Relaxed structures from a DFT study of these cases:
- Ru in place of one Mo atom in the top plane of the Mo(111) surface
- Ru in place of one Mo atom 0.7 Å below the Mo(111) surface
- Ru in place of one Mo atom 2.5 Å below the Mo(111) surface
- Ru in place of one Mo atom 5.2 Å below the Mo(111) surface

They can include metastable forms, forms that only their symmetry keeps from distorting, and reference structures, such as a clean host or a free molecule. Many lattices were held, and may come from another functional. Learned potentials proposed many of the starting structures, and made any amorphous part.

A slab (35 Mo and 1 Ru atoms), relaxed in rev-vdW-DF2 with the first 9 atoms held:
36
Lattice="7.7127 0 0 -3.8564 6.6794 0 0 0 23.5" pbc="T T F"
Mo 2.571 0 5.5
Mo -1.286 2.227 5.5
Mo 2.571 4.453 5.5
Mo 5.142 0 6.409
Mo 1.286 2.227 6.409
Mo -2.571 4.453 6.409
Mo 0 0 7.318
Mo 3.856 2.227 7.318
Mo 0 4.453 7.318
Mo 2.571 0 8.073
Mo -1.285 2.226 8.073
Mo 2.571 4.453 8.073
Mo 1.284 2.226 9.048
Mo -2.57 4.454 9.048
Mo 1.286 6.678 9.048
Mo 0 0 9.954
Mo 3.856 2.226 9.959
Mo 0 4.453 9.954
Mo -1.284 2.226 10.884
Mo 2.57 4.454 10.884
Mo -1.286 6.678 10.884
Mo 5.142 -0.001 11.809
Mo 1.285 2.226 11.809
Mo -2.571 4.453 11.809
Mo 0 0 12.702
Mo 3.856 2.226 12.683
Mo 0 4.453 12.702
Mo -1.279 2.226 13.675
Mo 2.568 4.458 13.675
Mo -1.289 6.674 13.675
Mo 1.279 2.226 14.439
Mo -2.568 4.458 14.439
Mo 1.289 6.674 14.439
Ru 3.857 2.227 15.104
Mo 0 0 15.158
Mo 0 4.453 15.158

A slab (35 Mo and 1 Ru atoms), relaxed in rev-vdW-DF2 with the first 9 atoms held:
36
Lattice="7.7127 0 0 -3.8564 6.6794 0 0 0 23.5" pbc="T T F"
Mo 2.571 0 5.5
Mo -1.286 2.227 5.5
Mo 2.571 4.453 5.5
Mo 5.142 0 6.409
Mo 1.286 2.227 6.409
Mo -2.571 4.453 6.409
Mo 0 0 7.318
Mo 3.856 2.227 7.318
Mo 0 4.453 7.318
Mo 2.573 0 8.074
Mo 6.426 2.225 8.074
Mo 2.57 4.455 8.074
Mo 5.142 0 9.042
Mo 1.286 2.227 9.052
Mo -2.571 4.453 9.052
Mo 0.011 0 9.954
Mo 3.851 2.236 9.954
Mo -0.005 4.444 9.954
Mo 2.573 0 10.895
Mo 6.427 2.225 10.895
Mo 2.57 4.455 10.895
Mo 5.142 0 11.751
Mo 1.286 2.226 11.822
Mo -2.57 4.453 11.822
Mo 7.694 0 12.689
Mo 3.867 2.209 12.689
Mo 0.01 4.47 12.689
Mo 2.531 0 13.738
Mo -1.264 2.262 13.738
Mo 2.592 4.417 13.738
Ru 5.143 0 14.308
Mo 1.286 2.226 14.454
Mo -2.57 4.453 14.454
Mo 7.681 0 15.13
Mo 3.874 2.198 15.131
Mo 0.017 4.481 15.13

A slab (35 Mo and 1 Ru atoms), relaxed in rev-vdW-DF2 with the first 9 atoms held:
36
Lattice="7.7127 0 0 -3.8564 6.6794 0 0 0 23.5" pbc="T T F"
Mo 2.571 0 5.5
Mo -1.286 2.227 5.5
Mo 2.571 4.453 5.5
Mo 5.142 0 6.409
Mo 1.286 2.227 6.409
Mo -2.571 4.453 6.409
Mo 0 0 7.318
Mo 3.856 2.227 7.318
Mo 0 4.453 7.318
Mo -1.285 2.228 8.077
Mo 2.569 4.453 8.077
Mo -1.285 6.678 8.077
Mo 5.146 0.007 9.055
Mo 1.29 2.219 9.055
Mo 5.133 4.453 9.055
Mo 0 4.453 9.937
Mo 0 0 9.957
Mo 3.856 2.226 9.957
Mo -1.274 2.247 10.898
Mo 2.547 4.453 10.898
Mo -1.274 6.659 10.898
Mo 5.142 0 11.806
Mo 1.285 2.227 11.806
Mo -2.571 4.453 11.806
Mo 0 0 12.686
Mo 3.856 2.226 12.686
Ru 0 4.453 12.677
Mo 2.55 0.036 13.714
Mo 6.406 2.19 13.713
Mo 2.613 4.453 13.713
Mo 1.274 2.246 14.414
Mo -2.549 4.453 14.414
Mo 1.274 6.66 14.414
Mo 0 0 15.137
Mo 3.856 2.226 15.137
Mo 0 4.453 15.102

A slab (35 Mo and 1 Ru atoms), relaxed in rev-vdW-DF2 with the first 9 atoms held:
36
Lattice="7.7127 0 0 -3.8564 6.6794 0 0 0 23.5" pbc="T T F"
Mo 2.571 0 5.5
Mo -1.286 2.227 5.5
Mo 2.571 4.453 5.5
Mo 5.142 0 6.409
Mo 1.286 2.227 6.409
Mo -2.571 4.453 6.409
Mo 0 0 7.318
Mo 3.856 2.227 7.318
Mo 0 4.453 7.318
Mo 2.579 0.015 8.077
Mo 6.41 2.226 8.077
Mo 2.58 4.438 8.077
Mo 1.272 2.226 9.033
Mo -2.564 4.465 9.033
Mo 1.292 6.667 9.033
Mo 0 0 9.944
Ru 3.856 2.226 9.949
Mo 0 4.453 9.944
Mo -1.274 2.226 10.876
Mo 2.565 4.463 10.876
Mo -1.291 6.67 10.876
Mo 5.129 0.021 11.771
Mo 1.31 2.226 11.772
Mo 5.129 4.432 11.771
Mo 0 0 12.676
Mo 3.856 2.227 12.706
Mo 0 4.453 12.676
Mo -1.276 2.227 13.656
Mo 2.566 4.462 13.656
Mo -1.291 6.671 13.656
Mo 1.282 2.227 14.399
Mo -2.57 4.456 14.399
Mo 1.287 6.677 14.399
Mo 0 0 15.13
Mo 3.856 2.227 15.129
Mo 0 4.453 15.13
